Relaxed structures from a DFT study of CHNH2 adsorbed on Si-terminated C54-TiSi2(111)

They can include metastable forms and reference structures, such as a clean host or a free molecule. Learned potentials proposed many of the starting structures, and made any amorphous part.

A slab (CH3NSi48Ti24), relaxed in rev-vdW-DF2 with the first 30 atoms held:
77
Lattice="11.8869 0 0 -3.2621 11.4608 0 0 0 22.5" pbc="T T F"
Si 0.07 2.651 6
Si 6.014 2.651 6
Si 2.945 6.471 6
Si 8.889 6.471 6
Si -0.123 10.292 6
Si 5.82 10.292 6
Si 3.042 1.896 6.934
Si 8.986 1.896 6.934
Si -0.026 5.716 6.934
Si 5.917 5.716 6.934
Si 2.849 9.536 6.934
Si 8.792 9.536 6.934
Ti 5.072 0.384 7.256
Ti 11.016 0.384 7.256
Ti 2.004 4.204 7.256
Ti 7.947 4.204 7.256
Ti -1.065 8.024 7.256
Ti 4.879 8.024 7.256
Ti -0.968 3.448 8.19
Ti 4.975 3.448 8.19
Ti 1.907 7.269 8.19
Ti 7.85 7.269 8.19
Ti -1.162 11.089 8.19
Ti 4.782 11.089 8.19
Si 1.062 1.936 8.512
Si 7.005 1.936 8.512
Si 3.937 5.757 8.512
Si 9.88 5.757 8.512
Si 0.868 9.577 8.512
Si 6.812 9.577 8.512
Si 9.939 1.219 9.447
Si -2.157 8.841 9.438
Si 3.993 1.202 9.459
Si 0.929 5.038 9.46
Si 6.873 5.034 9.45
Si 3.81 8.85 9.457
Si 2.921 3.451 9.735
Si 8.866 3.454 9.718
Si -0.15 7.291 9.743
Si 5.796 7.278 9.73
Si 2.725 11.076 9.711
Si 8.653 11.104 9.709
Si -0.054 2.71 10.543
Si 5.902 2.713 10.53
Si 2.84 6.535 10.546
Si 8.775 6.541 10.512
Si 5.711 10.349 10.546
Si -0.31 10.315 10.63
Ti 1.99 1.193 11.119
Ti 7.938 1.185 11.104
Ti -1.073 5.021 11.139
Ti 4.863 4.999 11.124
Ti 1.801 8.827 11.137
Ti 7.751 8.826 11.127
Ti 10.868 0.448 11.876
Ti 5.007 0.501 11.855
Ti 7.783 4.237 11.873
Ti 1.869 4.261 11.904
Ti 4.743 8.094 11.893
Ti -1.231 8.026 12.003
Si 9.76 2.744 12.248
Si 0.791 6.568 12.21
Si 6.669 6.56 12.243
Si 3.653 10.393 12.244
Si 3.799 2.734 12.266
Si -2.3 10.419 12.331
Si 8.983 6.28 12.835
Si 0.217 2.584 12.899
Si 6.14 2.622 12.896
Si 3.11 6.404 12.911
Si 5.993 10.222 12.905
Si 0.367 10.323 12.959
C -1.22 9.961 13.922
N -1.339 8.523 14.223
H -2.24 8.294 14.655
H -0.592 8.171 14.829
H -1.399 10.636 14.777

A slab (CH3NSi48Ti24), relaxed in rev-vdW-DF2 with the first 30 atoms held:
77
Lattice="11.8869 0 0 -3.2621 11.4608 0 0 0 22.5" pbc="T T F"
Si 0.07 2.651 6
Si 6.014 2.651 6
Si 2.945 6.471 6
Si 8.889 6.471 6
Si -0.123 10.292 6
Si 5.82 10.292 6
Si 3.042 1.896 6.934
Si 8.986 1.896 6.934
Si -0.026 5.716 6.934
Si 5.917 5.716 6.934
Si 2.849 9.536 6.934
Si 8.792 9.536 6.934
Ti 5.072 0.384 7.256
Ti 11.016 0.384 7.256
Ti 2.004 4.204 7.256
Ti 7.947 4.204 7.256
Ti -1.065 8.024 7.256
Ti 4.879 8.024 7.256
Ti -0.968 3.448 8.19
Ti 4.975 3.448 8.19
Ti 1.907 7.269 8.19
Ti 7.85 7.269 8.19
Ti -1.162 11.089 8.19
Ti 4.782 11.089 8.19
Si 1.062 1.936 8.512
Si 7.005 1.936 8.512
Si 3.937 5.757 8.512
Si 9.88 5.757 8.512
Si 0.868 9.577 8.512
Si 6.812 9.577 8.512
Si 6.878 5.032 9.446
Si -2.161 8.874 9.448
Si 3.997 1.201 9.456
Si 9.935 1.209 9.456
Si 0.935 5.036 9.454
Si 3.806 8.852 9.455
Si 2.925 3.448 9.735
Si 8.858 3.455 9.712
Si -0.19 7.283 9.719
Si 5.799 7.268 9.715
Si 2.733 11.094 9.725
Si 8.671 11.11 9.728
Si -0.04 2.69 10.545
Si 2.881 6.544 10.547
Si -0.25 10.319 10.52
Si 5.695 10.349 10.539
Si 5.879 2.687 10.55
Si 8.782 6.558 10.617
Ti 1.999 1.173 11.123
Ti 7.928 1.177 11.12
Ti -1.074 4.993 11.112
Ti 4.889 4.999 11.126
Ti 1.815 8.834 11.142
Ti 7.713 8.838 11.08
Ti 10.876 0.433 11.895
Ti 4.966 0.451 11.883
Ti 1.884 4.24 11.907
Ti 7.798 4.22 11.882
Ti 4.774 8.062 11.902
Si 0.819 6.53 12.075
Ti -1.205 8.03 12.071
Si 9.778 2.713 12.209
Si 6.802 6.561 12.196
Si 3.838 2.734 12.261
Si -2.335 10.388 12.259
Si 3.641 10.374 12.259
Si 0.221 2.588 12.911
Si 6.176 2.591 12.921
Si 3.117 6.391 12.919
Si 5.978 10.223 12.896
Si -0.009 10.339 12.853
Si 9.155 5.96 13.044
C 9.624 7.424 14.006
N -0.895 7.674 14.293
H 8.903 8.097 14.474
H -0.328 6.878 14.593
H -0.71 8.494 14.875

A slab (CH3NSi48Ti24), relaxed in rev-vdW-DF2 with the first 30 atoms held:
77
Lattice="11.8869 0 0 -3.2621 11.4608 0 0 0 22.5" pbc="T T F"
Si 0.07 2.651 6
Si 6.014 2.651 6
Si 2.945 6.471 6
Si 8.889 6.471 6
Si -0.123 10.292 6
Si 5.82 10.292 6
Si 3.042 1.896 6.934
Si 8.986 1.896 6.934
Si -0.026 5.716 6.934
Si 5.917 5.716 6.934
Si 2.849 9.536 6.934
Si 8.792 9.536 6.934
Ti 5.072 0.384 7.256
Ti 11.016 0.384 7.256
Ti 2.004 4.204 7.256
Ti 7.947 4.204 7.256
Ti -1.065 8.024 7.256
Ti 4.879 8.024 7.256
Ti -0.968 3.448 8.19
Ti 4.975 3.448 8.19
Ti 1.907 7.269 8.19
Ti 7.85 7.269 8.19
Ti -1.162 11.089 8.19
Ti 4.782 11.089 8.19
Si 1.062 1.936 8.512
Si 7.005 1.936 8.512
Si 3.937 5.757 8.512
Si 9.88 5.757 8.512
Si 0.868 9.577 8.512
Si 6.812 9.577 8.512
Si 9.92 1.225 9.428
Si 3.797 8.844 9.45
Si 3.988 1.198 9.477
Si 0.932 5.026 9.458
Si 6.861 5.031 9.451
Si -2.123 8.856 9.465
Si 2.923 3.452 9.735
Si 8.859 3.467 9.725
Si -0.137 7.268 9.735
Si 5.784 7.278 9.717
Si 2.741 11.095 9.728
Si 8.641 11.094 9.724
Si -0.05 2.694 10.529
Si 5.886 2.704 10.539
Si 2.817 6.52 10.548
Si 8.78 6.503 10.542
Si -0.207 10.33 10.506
Si 5.714 10.37 10.625
Ti 7.926 1.209 11.079
Ti -1.068 5 11.126
Ti 4.862 5.002 11.125
Ti 7.748 8.803 11.067
Ti 1.958 1.135 11.192
Ti 1.821 8.83 11.155
Ti 4.983 0.427 11.902
Ti 10.815 0.479 11.903
Ti 1.869 4.257 11.899
Ti 7.792 4.269 11.892
Ti -1.2 8.073 11.892
Ti 4.748 8.062 11.902
Si 3.815 2.721 12.246
Si 6.706 6.551 12.215
Si 9.733 2.767 12.26
Si 0.757 6.564 12.264
Si 3.796 10.428 12.259
Si -2.456 10.278 12.498
Si -0.065 10.299 12.847
Si 0.18 2.629 12.879
Si 6.163 2.595 12.899
Si 3.096 6.412 12.912
Si 9.037 6.42 12.909
Si 6.17 9.877 13.019
C 7.275 11.03 13.957
N 8.641 10.501 14.31
H 10.107 0.171 14.768
H -2.714 11.231 14.804
H 8.641 9.655 14.904

A slab (CH3NSi48Ti24), relaxed in rev-vdW-DF2 with the first 30 atoms held:
77
Lattice="11.8869 0 0 -3.2621 11.4608 0 0 0 22.5" pbc="T T F"
Si 0.07 2.651 6
Si 6.014 2.651 6
Si 2.945 6.471 6
Si 8.889 6.471 6
Si -0.123 10.292 6
Si 5.82 10.292 6
Si 3.042 1.896 6.934
Si 8.986 1.896 6.934
Si -0.026 5.716 6.934
Si 5.917 5.716 6.934
Si 2.849 9.536 6.934
Si 8.792 9.536 6.934
Ti 5.072 0.384 7.256
Ti 11.016 0.384 7.256
Ti 2.004 4.204 7.256
Ti 7.947 4.204 7.256
Ti -1.065 8.024 7.256
Ti 4.879 8.024 7.256
Ti -0.968 3.448 8.19
Ti 4.975 3.448 8.19
Ti 1.907 7.269 8.19
Ti 7.85 7.269 8.19
Ti -1.162 11.089 8.19
Ti 4.782 11.089 8.19
Si 1.062 1.936 8.512
Si 7.005 1.936 8.512
Si 3.937 5.757 8.512
Si 9.88 5.757 8.512
Si 0.868 9.577 8.512
Si 6.812 9.577 8.512
Si 0.925 5.028 9.449
Si 4.006 1.216 9.45
Si 9.933 1.226 9.463
Si 6.87 5.022 9.455
Si 3.804 8.838 9.458
Si -2.153 8.857 9.457
Si 2.919 3.445 9.726
Si 8.863 3.457 9.719
Si -0.152 7.274 9.722
Si 5.793 7.255 9.727
Si 2.733 11.095 9.741
Si 8.645 11.122 9.735
Si 5.899 2.685 10.539
Si 2.82 6.504 10.541
Si 8.755 6.521 10.541
Si 5.679 10.34 10.481
Si -0.201 10.355 10.537
Si -0.048 2.733 10.632
Ti 2.011 1.186 11.108
Ti -1.1 5.028 11.058
Ti 4.869 4.985 11.12
Ti 1.798 8.804 11.121
Ti 7.715 8.811 11.126
Ti 7.946 1.184 11.154
Ti 4.913 0.445 11.896
Ti 7.839 4.231 11.892
Ti 1.861 4.253 11.882
Ti -1.183 8.047 11.904
Ti 4.729 8.052 11.897
Ti 10.975 0.443 12.087
Si -2.255 10.304 12.073
Si 0.758 6.535 12.243
Si 6.703 6.529 12.239
Si 3.786 2.732 12.311
Si 9.917 2.789 12.29
Si 3.571 10.378 12.281
Si 5.898 10.205 12.788
Si 6.133 2.614 12.895
Si 3.092 6.379 12.901
Si 9.044 6.394 12.9
Si 0.07 10.164 12.905
Si 0.328 2.653 13.143
C 0.429 1.002 13.946
H 1.358 0.533 14.281
N 11.119 0.382 14.368
H 10.392 0.993 14.749
H 7.943 10.966 14.885

A slab (CH3NSi48Ti24), relaxed in rev-vdW-DF2 with the first 30 atoms held:
77
Lattice="11.8869 0 0 -3.2621 11.4608 0 0 0 22.5" pbc="T T F"
Si 0.07 2.651 6
Si 6.014 2.651 6
Si 2.945 6.471 6
Si 8.889 6.471 6
Si -0.123 10.292 6
Si 5.82 10.292 6
Si 3.042 1.896 6.934
Si 8.986 1.896 6.934
Si -0.026 5.716 6.934
Si 5.917 5.716 6.934
Si 2.849 9.536 6.934
Si 8.792 9.536 6.934
Ti 5.072 0.384 7.256
Ti 11.016 0.384 7.256
Ti 2.004 4.204 7.256
Ti 7.947 4.204 7.256
Ti -1.065 8.024 7.256
Ti 4.879 8.024 7.256
Ti -0.968 3.448 8.19
Ti 4.975 3.448 8.19
Ti 1.907 7.269 8.19
Ti 7.85 7.269 8.19
Ti -1.162 11.089 8.19
Ti 4.782 11.089 8.19
Si 1.062 1.936 8.512
Si 7.005 1.936 8.512
Si 3.937 5.757 8.512
Si 9.88 5.757 8.512
Si 0.868 9.577 8.512
Si 6.812 9.577 8.512
Si 9.964 1.204 9.439
Si 0.917 5.046 9.442
Si 4.005 1.203 9.454
Si 6.864 5.022 9.463
Si -2.14 8.843 9.456
Si 3.801 8.85 9.455
Si 8.852 3.437 9.723
Si 2.894 3.459 9.696
Si -0.144 7.279 9.735
Si 5.798 7.275 9.733
Si 2.727 11.095 9.725
Si 8.674 11.083 9.727
Si -0.047 2.708 10.541
Si 2.816 6.533 10.537
Si 8.771 6.517 10.537
Si -0.248 10.334 10.524
Si 5.721 10.324 10.544
Si 5.882 2.698 10.681
Ti 1.983 1.173 11.108
Ti 7.974 1.154 11.06
Ti -1.078 5.002 11.115
Ti 4.848 5.013 11.124
Ti 1.801 8.84 11.137
Ti 7.75 8.812 11.128
Ti 10.882 0.444 11.885
Ti 1.828 4.289 11.852
Ti 7.834 4.269 11.905
Ti -1.215 8.088 11.895
Ti 4.742 8.075 11.904
Ti 4.963 0.45 11.951
Si 9.785 2.732 12.232
Si 3.677 10.387 12.206
Si 3.756 2.765 12.263
Si 6.684 6.546 12.262
Si 0.735 6.584 12.271
Si -2.333 10.385 12.268
Si 0.242 2.581 12.898
Si 3.083 6.396 12.891
Si 9.026 6.43 12.899
Si 5.997 10.217 12.911
Si -0.005 10.261 12.873
Si 6.655 2.382 13.001
C 5.281 1.496 13.904
N 4.153 2.438 14.171
H 3.337 1.952 14.569
H 5.583 0.903 14.78
H 4.376 3.249 14.77
